Relaxed structures from a DFT study of Cp adsorbed on Al/Rh-terminated RhAl(110)

They can include metastable forms and reference structures, such as a clean host or a free molecule. Learned potentials proposed many of the starting structures, and made any amorphous part.

A slab (Al32C5H5Rh32), relaxed in rev-vdW-DF2 with the first 32 atoms held:
74
Lattice="10.3569 0 0 -3.4523 9.7646 0 0 0 22.5" pbc="T T F"
Rh 0.863 1.221 6
Al 3.452 1.221 6
Rh 6.042 1.221 6
Al 8.631 1.221 6
Al 0 3.662 6
Rh 2.589 3.662 6
Al 5.178 3.662 6
Rh 7.768 3.662 6
Rh -0.863 6.103 6
Al 1.726 6.103 6
Rh 4.315 6.103 6
Al 6.905 6.103 6
Al -1.726 8.544 6
Rh 0.863 8.544 6
Al 3.452 8.544 6
Rh 6.042 8.544 6
Al 0 0 8.114
Rh 2.589 0 8.114
Al 5.178 0 8.114
Rh 7.768 0 8.114
Rh -0.863 2.441 8.114
Al 1.726 2.441 8.114
Rh 4.315 2.441 8.114
Al 6.905 2.441 8.114
Al -1.726 4.882 8.114
Rh 0.863 4.882 8.114
Al 3.452 4.882 8.114
Rh 6.042 4.882 8.114
Rh -2.589 7.324 8.114
Al 0 7.324 8.114
Rh 2.589 7.324 8.114
Al 5.179 7.324 8.114
Rh 0.896 1.213 10.23
Rh 6.027 1.237 10.19
Al 8.632 1.217 10.227
Rh 2.607 3.634 10.229
Al -0.003 3.664 10.237
Rh 7.758 3.671 10.174
Rh -0.875 6.109 10.174
Al 1.73 6.103 10.227
Rh 4.324 6.097 10.177
Al 6.902 6.104 10.247
Al 3.461 8.538 10.236
Rh 6.05 8.538 10.177
Rh 0.843 8.552 10.19
Al 3.454 1.219 10.298
Al 5.182 3.663 10.266
Al -1.726 8.54 10.266
Rh 9.458 2.438 12.218
Rh 0.854 4.916 12.218
Rh 2.595 7.313 12.236
Rh 4.327 9.762 12.236
Rh 6.047 4.891 12.263
Rh 7.762 7.315 12.262
Al 1.796 9.715 12.346
Rh 4.339 2.401 12.387
Al 6.917 2.44 12.408
Al -1.727 4.883 12.411
Al 3.454 4.896 12.376
Al 0.005 7.311 12.407
Rh -0.815 9.754 12.387
Al 6.892 9.758 12.376
Al 1.644 2.498 12.517
Al 5.172 7.328 12.45
C 3.446 0.327 14.518
C 4.29 1.536 14.52
C 2.086 0.748 14.564
C 2.027 2.217 14.581
C 3.426 2.668 14.567
H 1.274 0.115 14.922
H 5.313 1.535 14.898
H 3.74 3.649 14.921
H 0.347 9.132 14.895
H 1.275 2.742 15.172

A slab (Al32C5H5Rh32), relaxed in rev-vdW-DF2 with the first 32 atoms held:
74
Lattice="10.3569 0 0 -3.4523 9.7646 0 0 0 22.5" pbc="T T F"
Rh 0.863 1.221 6
Al 3.452 1.221 6
Rh 6.042 1.221 6
Al 8.631 1.221 6
Al 0 3.662 6
Rh 2.589 3.662 6
Al 5.178 3.662 6
Rh 7.768 3.662 6
Rh -0.863 6.103 6
Al 1.726 6.103 6
Rh 4.315 6.103 6
Al 6.905 6.103 6
Al -1.726 8.544 6
Rh 0.863 8.544 6
Al 3.452 8.544 6
Rh 6.042 8.544 6
Al 0 0 8.114
Rh 2.589 0 8.114
Al 5.178 0 8.114
Rh 7.768 0 8.114
Rh -0.863 2.441 8.114
Al 1.726 2.441 8.114
Rh 4.315 2.441 8.114
Al 6.905 2.441 8.114
Al -1.726 4.882 8.114
Rh 0.863 4.882 8.114
Al 3.452 4.882 8.114
Rh 6.042 4.882 8.114
Rh -2.589 7.324 8.114
Al 0 7.324 8.114
Rh 2.589 7.324 8.114
Al 5.179 7.324 8.114
Rh 0.871 1.215 10.18
Rh 6.019 1.23 10.195
Al 8.639 1.216 10.239
Al -0.001 3.659 10.233
Rh 2.616 3.65 10.215
Rh 7.752 3.679 10.189
Rh -0.869 6.108 10.179
Al 1.723 6.105 10.238
Rh 4.331 6.084 10.201
Rh 0.855 8.549 10.178
Al 3.456 8.541 10.23
Rh 6.051 8.539 10.18
Al 3.454 1.218 10.271
Al 5.179 3.659 10.288
Al 6.909 6.109 10.267
Al -1.726 8.543 10.251
Rh -0.851 2.44 12.243
Rh 0.851 4.872 12.23
Rh 2.593 7.336 12.227
Rh 4.321 9.746 12.238
Al 6.969 2.391 12.347
Rh -2.578 7.325 12.268
Rh -0.862 9.755 12.263
Al 10.353 0 12.443
Al 1.717 2.431 12.385
Rh 4.356 2.444 12.394
Al -1.718 4.876 12.425
Rh 6.041 4.854 12.358
Al 0.01 7.316 12.419
Al 5.189 7.327 12.393
Al 1.735 9.743 12.412
Al 3.403 4.925 12.471
C 5.393 3.067 14.471
C 3.988 2.836 14.641
C 5.65 4.508 14.551
H 6.154 2.329 14.737
C 3.38 4.133 14.913
C 4.367 5.11 14.878
H 3.562 1.892 14.981
H 6.577 4.891 14.981
H 2.327 4.296 15.142
H 4.211 6.172 15.071

A slab (Al32C5H5Rh32), relaxed in rev-vdW-DF2 with the first 32 atoms held:
74
Lattice="10.3569 0 0 -3.4523 9.7646 0 0 0 22.5" pbc="T T F"
Rh 0.863 1.221 6
Al 3.452 1.221 6
Rh 6.042 1.221 6
Al 8.631 1.221 6
Al 0 3.662 6
Rh 2.589 3.662 6
Al 5.178 3.662 6
Rh 7.768 3.662 6
Rh -0.863 6.103 6
Al 1.726 6.103 6
Rh 4.315 6.103 6
Al 6.905 6.103 6
Al -1.726 8.544 6
Rh 0.863 8.544 6
Al 3.452 8.544 6
Rh 6.042 8.544 6
Al 0 0 8.114
Rh 2.589 0 8.114
Al 5.178 0 8.114
Rh 7.768 0 8.114
Rh -0.863 2.441 8.114
Al 1.726 2.441 8.114
Rh 4.315 2.441 8.114
Al 6.905 2.441 8.114
Al -1.726 4.882 8.114
Rh 0.863 4.882 8.114
Al 3.452 4.882 8.114
Rh 6.042 4.882 8.114
Rh -2.589 7.324 8.114
Al 0 7.324 8.114
Rh 2.589 7.324 8.114
Al 5.179 7.324 8.114
Rh 0.863 1.221 10.179
Al 3.457 1.231 10.241
Rh 6.04 1.221 10.18
Al 8.625 1.21 10.236
Al -0.001 3.662 10.248
Rh 2.571 3.675 10.197
Al 5.17 3.654 10.243
Rh 7.765 3.66 10.189
Rh -0.87 6.108 10.229
Al 1.726 6.106 10.25
Rh 4.318 6.102 10.18
Rh 0.862 8.545 10.19
Rh 6.066 8.527 10.196
Al 3.459 8.553 10.236
Al 6.901 6.099 10.252
Al -1.723 8.549 10.254
Rh 2.599 0.033 12.236
Rh 9.483 2.414 12.232
Rh 6.018 4.866 12.238
Rh 2.61 7.344 12.233
Rh 4.322 9.759 12.25
Rh 4.309 2.445 12.257
Rh 0.875 4.879 12.285
Rh 7.749 7.34 12.314
Al 5.204 0.029 12.447
Al 10.344 0.013 12.411
Al 1.734 2.438 12.423
Al 6.882 2.403 12.442
Al 8.611 4.841 12.37
Al 3.46 4.878 12.42
Al 5.162 7.335 12.414
Al 0.028 7.355 12.39
C -1.967 6.976 14.603
C -0.851 4.95 14.737
C 8.223 5.552 14.68
C 0.13 5.994 14.735
C -0.556 7.237 14.69
H 7.269 5.042 14.819
H -0.65 3.892 14.895
H 1.195 5.866 14.925
H 7.616 7.699 14.869
H -0.118 8.214 14.897

A slab (Al32C5H5Rh32), relaxed in rev-vdW-DF2 with the first 32 atoms held:
74
Lattice="10.3569 0 0 -3.4523 9.7646 0 0 0 22.5" pbc="T T F"
Rh 0.863 1.221 6
Al 3.452 1.221 6
Rh 6.042 1.221 6
Al 8.631 1.221 6
Al 0 3.662 6
Rh 2.589 3.662 6
Al 5.178 3.662 6
Rh 7.768 3.662 6
Rh -0.863 6.103 6
Al 1.726 6.103 6
Rh 4.315 6.103 6
Al 6.905 6.103 6
Al -1.726 8.544 6
Rh 0.863 8.544 6
Al 3.452 8.544 6
Rh 6.042 8.544 6
Al 0 0 8.114
Rh 2.589 0 8.114
Al 5.178 0 8.114
Rh 7.768 0 8.114
Rh -0.863 2.441 8.114
Al 1.726 2.441 8.114
Rh 4.315 2.441 8.114
Al 6.905 2.441 8.114
Al -1.726 4.882 8.114
Rh 0.863 4.882 8.114
Al 3.452 4.882 8.114
Rh 6.042 4.882 8.114
Rh -2.589 7.324 8.114
Al 0 7.324 8.114
Rh 2.589 7.324 8.114
Al 5.179 7.324 8.114
Rh 0.838 1.238 10.198
Al 3.444 1.212 10.237
Rh 6.042 1.22 10.189
Rh 2.587 3.663 10.18
Rh 7.772 3.659 10.229
Rh -0.86 6.106 10.188
Al 1.735 6.111 10.241
Rh 4.336 6.088 10.199
Al 6.906 6.103 10.25
Rh 0.864 8.544 10.18
Al 3.447 8.533 10.24
Rh 6.042 8.543 10.179
Al -1.721 8.556 10.237
Al 8.627 1.216 10.255
Al 0.002 3.665 10.252
Al 5.178 3.658 10.252
Rh 4.292 2.42 12.233
Rh 0.887 4.899 12.237
Rh -2.579 7.352 12.232
Rh 4.305 9.731 12.235
Rh 2.582 0.006 12.251
Rh -0.849 2.426 12.313
Rh 6.028 4.884 12.294
Rh 2.596 7.32 12.255
Al 1.739 2.43 12.418
Al 6.876 2.406 12.387
Al -1.703 4.926 12.36
Al 3.443 4.887 12.419
Al 5.169 7.327 12.423
Al 0.024 7.363 12.441
Al 1.701 9.735 12.447
Al -3.442 9.754 12.413
C 8.781 2.803 14.616
C 7.358 2.623 14.681
C 6.744 3.909 14.699
C -1.325 4.213 14.679
C 7.786 4.891 14.713
H -0.344 4.67 14.814
H 6.861 1.68 14.905
H 9.512 2.032 14.869
H 5.689 4.099 14.897
H 7.645 5.96 14.86

A slab (Al32C5H5Rh32), relaxed in rev-vdW-DF2 with the first 32 atoms held:
74
Lattice="10.3569 0 0 -3.4523 9.7646 0 0 0 22.5" pbc="T T F"
Rh 0.863 1.221 6
Al 3.452 1.221 6
Rh 6.042 1.221 6
Al 8.631 1.221 6
Al 0 3.662 6
Rh 2.589 3.662 6
Al 5.178 3.662 6
Rh 7.768 3.662 6
Rh -0.863 6.103 6
Al 1.726 6.103 6
Rh 4.315 6.103 6
Al 6.905 6.103 6
Al -1.726 8.544 6
Rh 0.863 8.544 6
Al 3.452 8.544 6
Rh 6.042 8.544 6
Al 0 0 8.114
Rh 2.589 0 8.114
Al 5.178 0 8.114
Rh 7.768 0 8.114
Rh -0.863 2.441 8.114
Al 1.726 2.441 8.114
Rh 4.315 2.441 8.114
Al 6.905 2.441 8.114
Al -1.726 4.882 8.114
Rh 0.863 4.882 8.114
Al 3.452 4.882 8.114
Rh 6.042 4.882 8.114
Rh -2.589 7.324 8.114
Al 0 7.324 8.114
Rh 2.589 7.324 8.114
Al 5.179 7.324 8.114
Rh 0.863 1.219 10.179
Al 3.458 1.232 10.237
Rh 6.043 1.22 10.18
Al 8.626 1.21 10.24
Rh 2.564 3.679 10.198
Al 5.17 3.653 10.237
Rh 7.768 3.661 10.189
Rh -0.858 6.1 10.228
Rh 4.313 6.104 10.18
Al -1.725 8.544 10.25
Rh 0.866 8.547 10.188
Rh 6.062 8.529 10.199
Al 3.461 8.553 10.241
Al -0.004 3.657 10.255
Al 1.728 6.106 10.252
Al 6.904 6.099 10.252
Rh 2.6 0.029 12.232
Rh 9.483 2.408 12.235
Rh 6.018 4.861 12.233
Rh 2.613 7.34 12.237
Rh 4.309 2.447 12.251
Rh 0.877 4.867 12.313
Rh 7.754 7.325 12.294
Rh 4.322 9.761 12.255
Al 5.203 0.04 12.441
Al 10.348 0.003 12.423
Al 1.737 2.43 12.413
Al 6.88 2.411 12.448
Al 8.602 4.848 12.387
Al 3.465 4.872 12.418
Al 5.169 7.328 12.419
Al 0.023 7.367 12.36
C 0.154 5.243 14.615
C -1.269 5.061 14.681
C -1.886 6.345 14.699
C 0.402 6.654 14.678
C -0.845 7.329 14.713
H 1.382 7.112 14.814
H 8.595 4.115 14.904
H 0.886 4.474 14.869
H 7.416 6.533 14.897
H -0.988 8.399 14.86
